Relaxed structures from a DFT study of Ga on Si's site next to S on O's site in SiO2 (P3221)

They can include metastable forms, forms that only their symmetry keeps from distorting, and reference structures, such as a clean host or a free molecule. Many lattices were held, and may come from another functional. Learned potentials proposed many of the starting structures, and made any amorphous part.

A supercell with the defect (1 Ga, 95 O, 1 S and 47 Si atoms, charge +1), relaxed in r2SCAN:
144
Lattice="-12.2981 4.2602 0 -2.4596 -12.7805 0 7.3788 4.2602 10.8321" pbc="T T T"
Si -3.635 -6.252 0.021
Si -11.053 -2.032 0.093
Si -6.188 -1.983 0.159
O -12.022 2.746 0.533
O -4.662 -10.38 0.613
O -7.072 -6.18 0.566
O -11.959 -6.022 0.67
O -2.195 -5.933 0.686
O -7.137 2.522 0.668
O -9.616 -1.753 0.8
O -4.722 -1.725 0.757
O -9.625 1.718 1.001
O -2.156 -11.024 1.103
O -9.518 -6.893 1.118
O -2.194 -2.355 1.092
O -4.69 1.695 1.101
O -4.603 -6.848 1.173
O -12.053 -2.478 1.286
O -7.174 -2.414 1.409
Si -11.07 2.056 1.639
Si -3.62 -10.844 1.753
Si -10.966 -6.644 1.77
Si -6.076 -6.591 1.777
Si -3.617 -2.22 1.834
Si -6.119 1.974 1.789
Si -1.235 -6.44 1.88
Si -8.661 -2.245 1.976
O 0.494 -3.562 2.107
O -11.55 -8.015 2.37
O -4.075 -3.645 2.444
O -6.726 0.592 2.419
O -1.65 0.556 2.432
O -6.616 -7.938 2.477
O -1.774 -7.823 2.506
O -9.292 -3.518 2.753
O -3.572 -9.718 2.908
O -5.998 -5.402 2.879
O 1.392 -1.263 2.944
O -10.872 -5.587 3.014
O -1.136 -5.316 3.047
O -3.549 -1.137 3.031
O -5.994 3.041 2.997
O -8.677 -1.098 3.212
Si -0.261 -4.016 3.47
Si -7.552 -8.556 3.634
Si -2.684 -8.581 3.604
Si -5.017 -4.317 3.574
Si -2.616 0.038 3.626
Si -10.008 4.18 3.565
Si -7.499 0.027 3.701
Si -10.081 -4.46 3.806
O -1.219 -2.891 4.122
O 1.321 1.044 4.198
O -3.564 1.223 4.183
O -3.683 -7.536 4.314
O -8.521 -7.415 4.255
O -5.96 -3.209 4.281
O -8.454 1.098 4.415
S 0.687 -7.282 4.608
O 0.881 -4.254 4.584
O -1.698 -9.23 4.724
O -4.066 -4.98 4.704
Ga -10.136 -1.204 4.668
O -6.514 -0.699 4.722
O -9.015 3.643 4.723
O -4.172 3.669 4.84
O -1.719 -0.475 4.875
O -9.121 -4.969 4.963
Si -3.6 -6.352 5.406
Si -5.976 -2.063 5.421
Si -1.154 -1.894 5.403
Si 1.273 2.158 5.369
Si -3.605 2.272 5.415
Si -8.559 -6.403 5.514
Si -8.498 2.328 5.486
O -2.066 -6.249 5.934
O -4.501 -1.771 5.987
O 0.333 -1.703 6.005
O 2.767 2.382 5.955
O -2.134 2.486 6.036
O -7.089 -6.146 6.102
O -9.182 -1.36 6.123
O -7.012 2.545 6.06
O 0.401 -7.269 6.234
O -4.564 -6.707 6.648
O -6.925 -2.527 6.644
O -2.071 -2.477 6.606
O -4.576 1.733 6.593
O 0.303 1.701 6.578
O -7.118 5.845 6.647
O 2.802 -2.313 6.683
Si -1.009 -6.751 7.04
Si -3.554 -2.258 7.205
Si -8.392 -2.175 7.247
Si 1.291 -2.161 7.227
Si -6.031 2.007 7.234
Si -1.154 1.988 7.221
Si 3.705 1.956 7.212
Si -6.039 -6.528 7.275
O -9.119 -3.542 7.709
O -4.097 -3.649 7.814
O 0.869 -3.579 7.849
O -1.521 -8.033 7.87
O -6.579 0.626 7.857
O -1.7 0.648 7.924
O 3.085 0.694 7.985
O -4.038 4.87 7.961
O -0.733 -5.558 8.08
O 3.792 3.19 8.237
O -1.065 3.143 8.349
O -6.029 -5.344 8.374
O -3.567 -1.136 8.37
O 1.222 -1.065 8.416
O -5.969 3.128 8.393
O 3.995 -5.486 8.554
Si 2.274 -8.455 8.878
Si -0.071 -4.333 8.909
Si -5.064 -4.204 8.988
Si -0.111 4.256 9.012
Si -7.449 0.029 9.086
Si -2.614 -0.036 9.066
Si 2.164 0.028 9.133
Si -5.043 4.26 9.07
O -0.995 5.497 9.545
O 1.304 -7.372 9.573
O -1.133 -3.288 9.567
O -5.952 -3.012 9.609
O 3.886 -3.081 9.673
O -5.973 5.417 9.691
O -3.526 1.067 9.819
O 1.214 1.106 9.88
O 5.678 3.696 10.018
O 0.776 -4.906 10.161
O -4.139 -4.825 10.163
O -1.665 -0.754 10.16
O 3.131 -0.633 10.244
O -4.15 3.594 10.237
O -6.482 -0.501 10.272
O 0.663 3.632 10.292
Si -1.151 -2.167 10.747
Si 1.261 -6.31 10.789
Si -6.035 -1.951 10.825
Si 6.203 2.369 10.755
Si -1.173 6.549 10.762
